Relaxed point defects in Ba2In2Se5 (Pbca)

Each is one defect in a periodic cell, named by the atoms that it adds and removes. Nearby atoms may have rearranged, and its site needn't be the most stable one. Unless it was free, the lattice is the bulk crystal's, which may come from another functional.

In in place of one Se atom (Ba16In17Se39, charge -1), loosely relaxed in r2SCAN+rVV10:
72
Lattice="-12.2637 0 0 0 0 -13.1902 0 -13.683 0" pbc="T T T"
Se -3.241 -10.809 -13.087
Se -2.878 -3.931 -13.061
Ba -0.062 -10.994 -12.877
In -3.374 -13.347 -12.758
In -2.773 -6.455 -12.765
Ba -6.107 -4.181 -12.845
Se -0.835 -7.838 -11.783
Se -5.253 -1.057 -11.739
Se -5.027 -7.175 -11.609
Se -1.117 -0.274 -11.565
Se -8.968 -6.278 -11.223
In -9.918 -12.7 -10.932
In -7.078 -12.993 -10.739
In -11.519 -6.151 -10.609
Se -6.123 -10.585 -10.303
Se -12.182 -3.729 -10.337
Ba -9.038 -2.81 -10.029
Ba -3.138 -9.41 -9.855
Ba -3.019 -2.571 -9.871
Ba -9.168 -9.386 -9.849
Se -6.007 -3.77 -9.453
Se -0.137 -10.408 -9.405
In -0.832 -12.822 -9.172
In -5.34 -6.179 -9.19
Se -3.332 -13.086 -8.54
Se -2.818 -6.268 -8.504
Se -11.195 -0.812 -8.492
Se -11.158 -7.14 -8.188
Se -7.14 -0.431 -8.225
Se -6.892 -7.852 -7.951
In -9.346 -13.332 -7.083
Ba -6.068 -11.117 -7.048
In -8.879 -6.469 -7.036
Ba -0.013 -4.154 -7.003
Se -9.054 -3.942 -6.788
Se -9.285 -10.801 -6.698
Se -2.936 -2.892 -6.475
Se -3.183 -9.745 -6.423
Ba -12.197 -9.455 -6.201
Ba -6.167 -2.643 -6.18
In -3.338 -7.219 -6.12
In -2.863 -0.365 -6.147
Se -0.787 -12.714 -5.391
Se -5.297 -5.846 -5.139
Se -1.075 -6.469 -4.989
Se -5.072 -13.34 -4.931
Se -9.392 -7.431 -4.666
Se -9.026 -0.664 -4.709
In -6.862 -7.591 -4.004
In -11.569 -0.676 -4.009
Se -12.222 -3.117 -3.76
Se -6.165 -9.998 -3.721
Ba -9.189 -11.201 -3.316
Ba -3.058 -11.119 -3.279
Ba -9.172 -4.233 -3.343
Ba -3.028 -4.21 -3.249
Se -0.017 -9.946 -2.898
Se -6.074 -3.124 -2.875
In -0.717 -7.532 -2.598
In -5.437 -0.698 -2.498
Se -3.252 -7.427 -1.952
Se -2.862 -0.618 -1.966
Se -11.2 -13.343 -1.667
Se -7.207 -6.54 -1.605
Se -11.412 -5.846 -1.4
Se -7.046 -12.751 -1.329
Ba -6.13 -9.556 -0.355
In -9.449 -7.232 -0.429
Ba -12.253 -2.566 -0.399
Se -9.065 -3.052 -0.212
Se -9.353 -9.776 -0.068
In -9.041 -0.427 -0.071

In in place of one Se atom (Ba16In17Se39, charge -3), relaxed in r2SCAN+rVV10:
72
Lattice="-12.2637 0 0 0 0 -13.1902 0 -13.683 0" pbc="T T T"
Se -3.284 -10.804 -13.056
Se -2.974 -3.915 -13.02
Ba -0.068 -11.006 -12.861
Se -9.228 -10.52 -12.837
In -2.757 -6.441 -12.781
Ba -6.231 -4.237 -12.814
In -3.373 -13.347 -12.738
Se -0.848 -7.85 -11.768
Se -5.232 -1.073 -11.719
Se -5.002 -7.183 -11.591
Se -1.102 -0.292 -11.561
Se -8.938 -6.478 -11.521
In -9.8 -12.694 -10.964
In -7.007 -12.926 -10.794
In -11.366 -6.145 -10.805
Se -12.164 -3.763 -10.392
Se -6.037 -10.554 -10.205
Ba -9.138 -2.587 -10.003
Ba -3.03 -2.601 -9.859
Ba -9.125 -9.374 -9.822
Ba -3.08 -9.404 -9.834
Se -0.085 -10.468 -9.398
Se -6.088 -3.743 -9.437
In -0.699 -12.915 -9.166
In -5.387 -6.152 -9.207
Se -3.253 -13.077 -8.555
Se -2.842 -6.216 -8.548
Se -11.144 -7.119 -8.281
Se -7.169 -0.398 -8.223
Se -11.429 -1.001 -8.011
Se -6.894 -7.818 -7.915
In -9.384 -13.33 -7.09
Ba -6.074 -11.101 -6.995
In -8.92 -6.449 -7.037
Ba -0.037 -4.187 -7.043
Se -9.302 -10.805 -6.656
Se -9.083 -3.92 -6.736
Se -2.953 -2.872 -6.461
Se -3.172 -9.706 -6.423
Ba -12.17 -9.401 -6.201
In -3.334 -7.175 -6.164
Ba -6.198 -2.607 -6.15
In -2.799 -0.34 -6.167
Se -0.843 -12.593 -5.269
Se -5.265 -5.787 -5.186
Se -1.086 -6.453 -5.015
Se -5.01 -13.328 -4.939
Se -9.369 -7.43 -4.66
Se -8.973 -0.573 -4.671
In -11.532 -0.622 -4.081
In -6.801 -7.505 -3.952
Se -12.228 -3.035 -3.853
Se -6.172 -9.95 -3.717
Ba -9.201 -11.108 -3.195
Ba -3.096 -11.06 -3.229
Ba -9.241 -4.291 -3.236
Ba -3.007 -4.225 -3.214
Se -0.049 -9.87 -2.867
Se -6.078 -3.143 -2.861
In -0.761 -7.443 -2.571
In -5.397 -0.727 -2.526
Se -3.309 -7.432 -1.954
Se -2.831 -0.6 -1.95
Se -11.225 -13.323 -1.703
Se -7.136 -6.517 -1.614
Se -6.943 -12.746 -1.376
Se -11.695 -5.638 -1.365
In -9.687 -7.725 -0.882
Ba -0.059 -2.538 -0.462
Ba -6.225 -9.52 -0.287
Se -9.116 -2.977 -0.187
In -9.032 -0.329 -0.132

In in place of one Se atom (Ba16In17Se39, charge +2, atomic moments summing to 0.6 μB), relaxed in r2SCAN+rVV10:
72
Lattice="-12.2637 0 0 0 0 -13.1902 0 -13.683 0" pbc="T T T"
Se -9.039 -2.813 -13.169
Se -3.233 -10.784 -13.066
Ba -0.071 -10.868 -12.993
Se -2.917 -3.948 -13.013
In -3.252 -13.31 -12.827
Ba -6.135 -4.235 -12.803
In -2.813 -6.476 -12.728
Se -0.847 -7.857 -11.757
Se -5.119 -1.101 -11.846
Se -5.046 -7.214 -11.533
Se -0.996 -0.259 -11.527
Se -8.999 -6.214 -11.273
In -6.865 -13.089 -10.934
In -10.415 -13.021 -10.599
In -11.554 -6.143 -10.621
Se -6.291 -10.673 -10.446
Se -12.235 -3.738 -10.306
Ba -3.116 -9.435 -9.882
Ba -9.16 -9.251 -9.93
Ba -9.12 -3.039 -9.844
Ba -3.019 -2.688 -9.811
Se -12.211 -10.677 -9.534
Se -6.028 -3.749 -9.43
In -1.049 -12.923 -9.061
In -5.331 -6.151 -9.13
Se -2.799 -6.258 -8.51
Se -7.462 -0.391 -8.513
Se -3.478 -13.164 -8.447
Se -11.364 -0.87 -8.32
Se -11.165 -7.158 -8.213
Se -6.903 -7.864 -7.973
Ba -6.097 -11.088 -7.067
In -9.502 -13.239 -7.027
In -8.906 -6.518 -7
Ba -0.05 -4.209 -6.941
Se -9.306 -10.722 -6.778
Se -9.073 -3.988 -6.662
Se -3.178 -9.75 -6.506
Se -2.958 -2.923 -6.404
Ba -12.215 -9.427 -6.205
Ba -6.206 -2.565 -6.235
In -3.346 -7.219 -6.13
In -2.815 -0.417 -6.031
Se -0.755 -12.72 -5.265
Se -5.304 -5.804 -5.192
Se -5.073 -13.325 -4.96
Se -1.102 -6.48 -4.953
Se -8.978 -0.555 -4.7
Se -9.41 -7.468 -4.632
In -6.85 -7.537 -4.042
In -11.477 -0.661 -3.903
Se -6.142 -9.944 -3.788
Se -12.204 -3.068 -3.687
Ba -9.173 -11.027 -3.366
Ba -3.081 -11.054 -3.309
Ba -9.187 -4.256 -3.309
Ba -3.063 -4.233 -3.219
Se -0.033 -9.93 -2.932
Se -6.109 -3.095 -2.848
In -0.752 -7.525 -2.571
In -5.328 -0.721 -2.554
Se -2.759 -0.595 -2.005
Se -3.285 -7.442 -1.92
Se -7.233 -6.489 -1.632
Se -10.991 -13.299 -1.474
Se -6.855 -12.607 -1.441
Se -11.438 -5.843 -1.369
In -9.462 -7.237 -0.465
Ba -6.076 -9.425 -0.448
Ba -0.017 -2.629 -0.368
In -8.705 -0.316 -0.288
Se -9.309 -9.769 -0.094

In in place of one Se atom (Ba16In17Se39, charge -2, atomic moments summing to 0.5 μB), relaxed in r2SCAN+rVV10:
72
Lattice="-12.2637 0 0 0 0 -13.1902 0 -13.683 0" pbc="T T T"
Se -3.264 -10.827 -13.06
Se -9.302 -10.122 -13.046
Se -2.93 -3.923 -13.045
Ba -0.08 -11.024 -12.856
In -2.764 -6.446 -12.762
Ba -6.177 -4.214 -12.833
In -3.362 -13.372 -12.746
Se -0.833 -7.845 -11.776
Se -5.246 -1.06 -11.721
Se -5.015 -7.175 -11.599
Se -1.092 -0.307 -11.563
Se -8.956 -6.342 -11.342
In -9.785 -12.602 -11.077
In -7.01 -12.903 -10.789
In -11.453 -6.145 -10.676
Se -12.19 -3.743 -10.366
Se -6.054 -10.523 -10.226
Ba -9.12 -2.65 -10.016
Ba -3.035 -2.584 -9.86
Ba -9.151 -9.376 -9.816
Ba -3.086 -9.397 -9.826
Se -6.071 -3.749 -9.455
Se -0.101 -10.461 -9.389
In -0.735 -12.9 -9.171
In -5.379 -6.158 -9.201
Se -3.279 -13.073 -8.559
Se -2.846 -6.231 -8.52
Se -7.204 -0.399 -8.256
Se -11.169 -7.135 -8.219
Se -11.399 -0.983 -8.112
Se -6.905 -7.824 -7.925
In -9.404 -13.346 -7.077
Ba -6.079 -11.111 -7.018
In -8.91 -6.443 -7.04
Ba -0.043 -4.17 -7.018
Se -9.082 -3.917 -6.772
Se -9.306 -10.818 -6.665
Se -2.959 -2.88 -6.464
Se -3.185 -9.723 -6.413
Ba -12.189 -9.437 -6.182
Ba -6.195 -2.601 -6.184
In -2.816 -0.348 -6.175
In -3.352 -7.196 -6.138
Se -0.828 -12.641 -5.292
Se -5.296 -5.815 -5.156
Se -5.028 -13.333 -4.951
Se -1.094 -6.464 -4.999
Se -9.392 -7.423 -4.668
Se -9 -0.633 -4.678
In -6.85 -7.551 -3.98
In -11.562 -0.665 -4.046
Se -12.229 -3.094 -3.807
Se -6.173 -9.971 -3.717
Ba -9.188 -11.189 -3.255
Ba -9.203 -4.261 -3.302
Ba -3.073 -11.091 -3.243
Ba -3.028 -4.217 -3.237
Se -0.014 -9.897 -2.855
Se -6.079 -3.139 -2.876
In -0.745 -7.482 -2.584
In -5.392 -0.722 -2.539
Se -2.828 -0.622 -1.96
Se -3.284 -7.431 -1.942
Se -11.216 -13.348 -1.69
Se -7.211 -6.558 -1.595
Se -6.953 -12.75 -1.376
Se -11.537 -5.75 -1.384
In -9.579 -7.464 -0.561
Ba -0.022 -2.571 -0.435
Ba -6.159 -9.543 -0.319
Se -9.087 -3 -0.205
In -9.008 -0.372 -0.153

In in place of one Ba atom (Ba15In17Se40, charge +1), relaxed in r2SCAN+rVV10:
72
Lattice="-12.2637 0 0 0 0 -13.1902 0 -13.683 0" pbc="T T T"
Se -2.798 -10.858 -13.068
Se -3.014 -3.935 -13.015
In -3.198 -13.399 -12.759
Ba -6.247 -4.246 -12.776
In -2.863 -6.443 -12.687
Se -0.833 -7.833 -11.901
Se -5.248 -1.021 -11.825
Se -5.05 -7.255 -11.501
Se -1.148 -0.693 -11.542
Se -8.987 -6.331 -11.278
Se -9.272 -13.054 -11.139
In -6.742 -13.026 -10.562
In -11.52 -6.199 -10.626
Se -12.177 -10.77 -10.431
Se -6.013 -10.601 -10.393
Se -12.22 -3.802 -10.313
Ba -9.143 -9.543 -10.008
Ba -2.917 -9.462 -9.863
Ba -9.214 -2.567 -9.93
Ba -3.1 -2.674 -9.796
In -0.623 -13.029 -9.424
Se -6.154 -3.765 -9.442
In -5.412 -6.162 -9.122
Se -3.118 -12.934 -8.569
Se -2.863 -6.221 -8.5
Se -11.23 -7.333 -8.251
Se -7.177 -0.339 -8.14
Se -6.987 -7.88 -7.987
Se -11.45 -0.959 -7.989
In -8.996 -6.531 -7.071
In -9.457 -13.327 -7
Ba -6.041 -11.005 -7.017
Ba -0.085 -4.226 -6.999
Se -9.364 -10.785 -6.821
Se -9.127 -3.996 -6.755
Se -3.066 -9.715 -6.447
Se -2.939 -2.809 -6.418
Ba -6.186 -2.669 -6.192
In -2.77 -0.274 -6.188
In -3.31 -7.195 -6.109
Ba -12.133 -9.346 -5.951
Se -0.801 -12.559 -5.186
Se -5.305 -5.829 -5.18
Se -5.044 -13.315 -4.99
Se -1.101 -6.438 -4.862
Se -9.425 -7.455 -4.646
Se -9.085 -0.548 -4.556
In -6.873 -7.54 -4.027
In -11.622 -0.56 -3.875
Se -6.149 -9.946 -3.766
Se -0.002 -2.993 -3.699
Ba -9.176 -11.07 -3.377
Ba -9.238 -4.204 -3.37
Ba -3.095 -11.131 -3.267
Ba -3.111 -4.156 -3.209
Se -6.165 -3.102 -2.856
Se -0.088 -9.894 -2.635
In -5.44 -0.697 -2.586
In -0.869 -7.469 -2.433
Se -2.889 -0.633 -1.995
Se -3.397 -7.418 -1.891
Se -7.278 -6.592 -1.593
Se -11.294 -13.129 -1.374
Se -6.976 -12.631 -1.418
Se -11.433 -5.807 -1.428
In -9.548 -7.274 -0.452
Ba -5.994 -9.523 -0.398
Ba -0.041 -2.734 -0.396
In -8.954 -0.253 -0.346
Se -9.545 -9.84 -0.163
Se -9.094 -2.795 -0.171
In -12.217 -10.814 -0.006
